Relaxed point defects in BaLa2Se4 (I-42d)

Each is one defect in a periodic cell, named by the atoms that it adds and removes. Nearby atoms may have rearranged, and its site needn't be the most stable one. Unless it was free, the lattice is the bulk crystal's, which may come from another functional.

One Se vacancy (Ba8La16Se31, charge +2), relaxed in r2SCAN:
55
Lattice="0 -9.3291 9.2657 9.3291 0 9.2657 -9.3291 0 9.2657" pbc="T T T"
Se -0.73 -1.559 2.878
La -1.154 -2.332 5.785
Se 1.561 -0.698 6.328
Ba -4.623 -0.039 6.971
Se -3.914 -3.235 7.536
La -2.166 -5.853 8.142
La 2.356 -3.48 8.098
Se 0.739 -6.283 8.681
Se -0.672 -3.055 8.695
Se -6.215 -0.714 9.83
Se 3.129 -0.716 9.877
La 3.492 -7.007 10.44
La -3.473 -2.326 10.436
La 5.785 -2.339 10.466
Se -3.047 -5.38 11.007
Se -6.256 -3.962 10.976
Se 3.108 -3.951 10.994
Ba 0.024 -4.624 11.578
Se 0.725 -7.771 12.052
Se -0.707 -1.534 12.141
La -6.973 -1.195 12.731
La 2.337 -1.199 12.745
La -2.316 -8.156 12.751
Se 3.941 -7.726 13.34
Se -3.937 -1.551 13.313
Se -5.356 -7.762 13.42
Se 5.398 -1.584 13.352
Ba 4.657 -4.671 13.905
Ba -4.667 -4.618 13.886
Se 1.581 -3.907 14.44
Se -1.586 -5.39 14.463
Se 7.755 -5.389 14.496
Se -7.753 -3.937 14.48
La 1.096 -7.002 14.844
La -1.141 -2.349 15.035
Se 1.591 -0.701 15.638
Se -1.543 -8.538 15.689
Ba 4.617 -9.252 16.241
Se -5.416 -6.232 16.773
Se -3.902 -3.035 16.799
Se 3.05 -6.346 17.028
La -2.547 -5.836 17.328
La 2.422 -3.33 17.338
Se -0.545 -3.459 17.875
Ba 0.076 -9.298 18.496
Ba -0.019 -0.106 18.496
Se -3.05 -8.6 19.084
Se 6.264 -8.587 19.095
La 3.662 -7.011 19.85
Se -3.067 -5.382 20.26
Ba -0.005 -4.612 20.912
Se 0.759 -7.676 21.288
La -2.318 -8.148 21.991
La 1.181 -7.002 24.28
Se -1.582 -8.614 24.9

One Ba vacancy (Ba7La16Se32, charge -2), relaxed in r2SCAN:
55
Lattice="0 -9.3291 9.2657 9.3291 0 9.2657 -9.3291 0 9.2657" pbc="T T T"
Se -0.716 -1.602 2.923
La 2.26 -1.131 3.38
La -1.172 -2.346 5.795
Se 1.586 -0.731 6.343
Ba -4.648 -0.002 6.922
Ba 4.655 -0.002 6.918
Se -3.948 -3.09 7.513
La 2.314 -3.536 8.126
Se 0.721 -6.277 8.732
Se -0.717 -3.08 8.696
Ba 0.001 -0.001 9.264
Se -6.268 -0.722 9.795
Se 3.089 -0.724 9.821
La 3.37 -7.052 10.373
La -3.527 -2.316 10.397
La 5.965 -2.276 10.374
Se -3.067 -5.368 10.999
Se -6.256 -3.963 10.999
Se 3.088 -3.95 11.007
Ba 0.006 -4.653 11.606
Se 0.721 -7.729 12.187
Se -0.727 -1.579 12.184
La -2.258 -8.202 12.639
La 2.346 -1.179 12.725
Se -5.33 -7.753 13.291
Se 3.943 -7.734 13.28
Se -3.996 -1.577 13.283
Se 5.392 -1.598 13.284
Ba -4.661 -4.665 13.898
Ba 4.665 -4.665 13.896
Se 7.741 -5.389 14.509
Se -1.568 -5.335 14.499
Se -7.753 -3.998 14.502
Se 1.59 -3.941 14.506
La 1.183 -6.988 15.061
La -1.128 -2.266 15.15
Se -1.578 -8.602 15.602
Se 1.607 -0.719 15.597
Se -5.368 -6.255 16.788
Se 3.954 -6.242 16.783
Se -3.958 -3.078 16.791
La 7.054 -5.964 17.417
La -2.309 -5.799 17.389
La 2.285 -3.367 17.415
Se 0.725 -6.25 17.964
Se -0.714 -3.057 18
Se -3.085 -8.606 19.092
Se 6.274 -8.608 19.052
La 3.534 -7.017 19.668
Se -3.082 -5.379 20.273
Ba 0 -4.678 20.876
Se 0.733 -7.752 21.448
La -2.339 -8.153 21.995
La 1.135 -7.065 24.413
Se -1.603 -8.612 24.866

One La vacancy (Ba8La15Se32, charge -3), loosely relaxed in r2SCAN:
55
Lattice="0 -9.3291 9.2657 9.3291 0 9.2657 -9.3291 0 9.2657" pbc="T T T"
Se -0.706 -1.585 2.896
La 2.371 -1.038 3.447
La -1.181 -2.337 5.791
Se 1.569 -0.745 6.379
Se -3.939 -3.096 7.483
La 2.369 -3.637 8.134
Se 0.581 -6.213 8.578
Se -0.717 -3.075 8.683
Ba 0.033 -0.014 9.267
Se -6.21 -0.936 9.797
Se 3.122 -0.616 9.813
La -3.468 -2.339 10.401
La 5.874 -2.319 10.45
Se -3.009 -5.38 11.002
Se -6.209 -4.061 11.022
Se 3.113 -3.73 11.045
Ba 0.131 -4.725 11.564
Se -0.689 -1.635 12.168
Se 0.581 -7.782 12.266
La 2.352 -1.172 12.692
La -2.343 -8.178 12.774
Se -5.393 -7.759 13.301
Se -3.95 -1.595 13.301
Se 3.864 -7.778 13.414
Se 5.397 -1.575 13.363
Ba 4.609 -4.719 13.79
Ba -4.669 -4.672 13.891
Se 7.718 -5.36 14.443
Se -1.598 -5.37 14.528
Se 1.578 -3.961 14.514
Se -7.764 -3.919 14.459
La -8.166 -6.97 15.039
La 1.168 -7.018 15.071
La -1.148 -2.334 15.056
Se 1.585 -0.701 15.591
Se -1.614 -8.633 15.661
Ba 4.658 -9.323 16.217
Ba -4.717 -9.274 16.327
Se -5.467 -6.211 16.688
Se 3.935 -6.234 16.814
Se -3.951 -3.075 16.816
La 6.985 -5.811 17.329
La -2.469 -5.865 17.427
La 2.352 -3.494 17.414
Se 0.663 -6.239 17.944
Se -0.691 -3.021 17.944
Ba -9.195 -9.267 18.545
Se -3.012 -8.699 19.11
Se 6.318 -8.615 19.098
La 3.532 -7.006 19.69
Se -3.007 -5.296 20.267
Ba 0.032 -4.653 20.846
Se 0.666 -7.76 21.432
La -2.474 -8.126 21.946
Se -1.605 -8.627 24.844

One interstitial Se atom (Ba8La16Se33, charge -2), loosely relaxed in r2SCAN:
57
Lattice="0 -9.3291 9.2657 9.3291 0 9.2657 -9.3291 0 9.2657" pbc="T T T"
Se -0.535 -1.595 2.869
La -1.102 -2.335 5.783
Se 1.602 -0.743 6.375
Se -3.651 -3.219 7.766
La -2.307 -5.845 8.131
La 2.378 -3.498 8.118
Se 0.727 -6.269 8.707
Se -0.537 -3.068 8.699
Ba 0.026 -0.012 9.292
Ba 9.317 -0.008 9.277
Se -6.228 -0.706 9.828
Se 3.108 -0.719 9.866
La 3.476 -7.001 10.42
La 5.866 -2.328 10.368
La -3.46 -2.336 10.471
Se -3.078 -5.406 11.026
Se 3.088 -3.962 11.019
Se -6.23 -3.945 10.988
Ba -0.018 -4.661 11.575
Se 0.735 -7.734 12.136
Se -0.746 -1.564 12.166
La -2.309 -8.142 12.721
La -6.955 -1.17 12.737
La 2.326 -1.137 12.827
Se 5.677 -1.465 13.074
Se -5.384 -7.752 13.327
Se 3.945 -7.768 13.301
Se -3.943 -1.584 13.369
Ba 4.736 -4.73 13.83
Ba -4.719 -4.674 13.879
Se 7.788 -5.355 14.44
Se -1.761 -5.494 14.485
Se 1.21 -4.186 14.463
Se -7.738 -3.922 14.475
La 1.098 -7.022 15.068
La -1.263 -2.328 15.054
Se 3.55 -2.338 15.066
Se -1.536 -8.663 15.652
Se 1.228 -0.466 15.657
Ba 4.612 -9.311 16.235
Ba -4.607 -9.251 16.272
Se -3.945 -3.078 16.729
Se -5.389 -6.208 16.817
Se 3.924 -6.237 16.795
La 2.336 -3.534 17.297
La -2.342 -5.853 17.377
Se -0.748 -3.099 17.935
Se 0.688 -6.276 17.969
Se -3.065 -8.605 19.117
Se 6.249 -8.583 19.084
La 3.501 -7 19.691
Se -3.064 -5.382 20.253
Ba 0.024 -4.66 20.82
Se 0.7 -7.73 21.408
La -2.335 -8.142 22.001
La 1.085 -6.974 24.309
Se -1.762 -8.51 24.889

One interstitial Ba atom (Ba9La16Se32, charge +2), loosely relaxed in r2SCAN:
57
Lattice="0 -9.3291 9.2657 9.3291 0 9.2657 -9.3291 0 9.2657" pbc="T T T"
Se -0.629 -1.548 2.866
La -1.096 -2.332 5.78
Se 1.607 -0.764 6.376
Se -3.769 -3.172 7.669
La -2.297 -5.895 8.148
La 2.342 -3.457 8.134
Se 0.741 -6.249 8.71
Se -0.654 -3.1 8.699
Ba -0.06 -0.02 9.2
Se -6.23 -0.793 9.766
Se 3.089 -0.65 9.754
La 3.417 -6.994 10.424
La 5.863 -2.326 10.353
La -3.465 -2.337 10.478
Se -3.073 -5.39 11.019
Se -6.244 -4.005 11.103
Se 3.081 -3.862 11.092
Ba 0.005 -4.667 11.595
Se 0.76 -7.741 12.133
Se -0.748 -1.573 12.135
La 2.125 -0.876 12.46
La -2.27 -8.101 12.707
La -6.981 -1.213 12.721
Se 5.612 -1.526 13.171
Se 3.95 -7.865 13.265
Se -5.384 -7.776 13.327
Se -3.917 -1.618 13.345
Ba 4.804 -4.985 13.744
Ba -4.679 -4.686 13.923
Se -1.647 -5.427 14.469
Se 7.789 -5.379 14.491
Se -7.737 -3.909 14.477
Se 1.385 -4.19 14.595
La -8.208 -6.879 15.05
Ba 3.565 -2.326 15.035
La 1.137 -7.123 15.062
La -1.261 -2.332 15.055
Se 1.398 -0.475 15.54
Se -1.537 -8.626 15.62
Ba 4.662 -9.317 16.194
Ba -4.535 -9.003 16.371
Se 3.924 -6.237 16.779
Se -3.927 -3.063 16.758
Se -5.395 -6.123 16.85
La -2.302 -5.764 17.38
La 2.151 -3.786 17.652
Se 0.672 -6.303 18.007
Se -0.743 -3.081 17.961
Ba -9.316 -9.324 18.527
Se -3.094 -8.598 19.144
Se 6.256 -8.604 19.1
La 3.578 -6.994 19.692
Se -3.093 -5.384 20.234
Ba -0.06 -4.641 20.907
Se 0.686 -7.684 21.364
La -2.29 -8.229 22.001
Se -1.642 -8.565 24.91

One interstitial La atom (Ba8La17Se32, charge +3), relaxed in r2SCAN:
57
Lattice="0 -9.3291 9.2657 9.3291 0 9.2657 -9.3291 0 9.2657" pbc="T T T"
Se -0.718 -1.548 2.888
La -1.088 -2.334 5.785
Se 1.601 -0.757 6.374
Se -3.918 -3.127 7.612
La 2.326 -3.453 8.123
Se 0.738 -6.244 8.704
Se -0.743 -3.102 8.687
Ba -0.07 -0.018 9.197
Ba 0.012 -9.319 9.281
Se 3.093 -0.651 9.712
Se -6.236 -0.79 9.797
La 5.856 -2.332 10.341
La 3.421 -6.995 10.428
La -3.478 -2.327 10.495
Se -3.078 -5.382 11.006
Se -6.243 -4.008 11.13
Se 3.075 -3.864 11.06
Ba 0.003 -4.675 11.574
Se 0.75 -7.75 12.148
Se -0.736 -1.585 12.141
La 2.146 -0.893 12.387
La -2.278 -8.077 12.707
La -6.99 -1.219 12.725
Se 5.46 -1.557 13.221
Se 3.942 -7.877 13.271
Se -5.383 -7.766 13.329
Se -3.915 -1.619 13.343
Ba 4.805 -5.007 13.735
Ba -4.658 -4.684 13.932
Se -1.579 -5.387 14.469
Se 7.786 -5.389 14.505
Se -7.745 -3.915 14.474
Se 1.514 -4.131 14.561
La 3.541 -2.326 15.028
La 1.168 -7.121 15.062
La -8.177 -6.879 15.056
La -1.267 -2.337 15.057
Se -1.542 -8.617 15.604
Se 1.521 -0.543 15.575
Ba 4.687 -9.319 16.181
Ba -4.533 -8.986 16.381
Se 3.942 -6.245 16.789
Se -5.398 -6.113 16.848
Se -3.927 -3.064 16.766
La 7.037 -5.915 17.408
La -2.287 -5.76 17.376
La 2.154 -3.766 17.709
Se 0.686 -6.299 18.001
Se -0.739 -3.071 17.961
Se -3.097 -8.599 19.147
Se 6.254 -8.608 19.103
La 3.572 -6.999 19.693
Se -3.095 -5.383 20.226
Ba -0.07 -4.646 20.912
Se 0.693 -7.691 21.378
La -2.283 -8.236 21.999
Se -1.57 -8.605 24.902
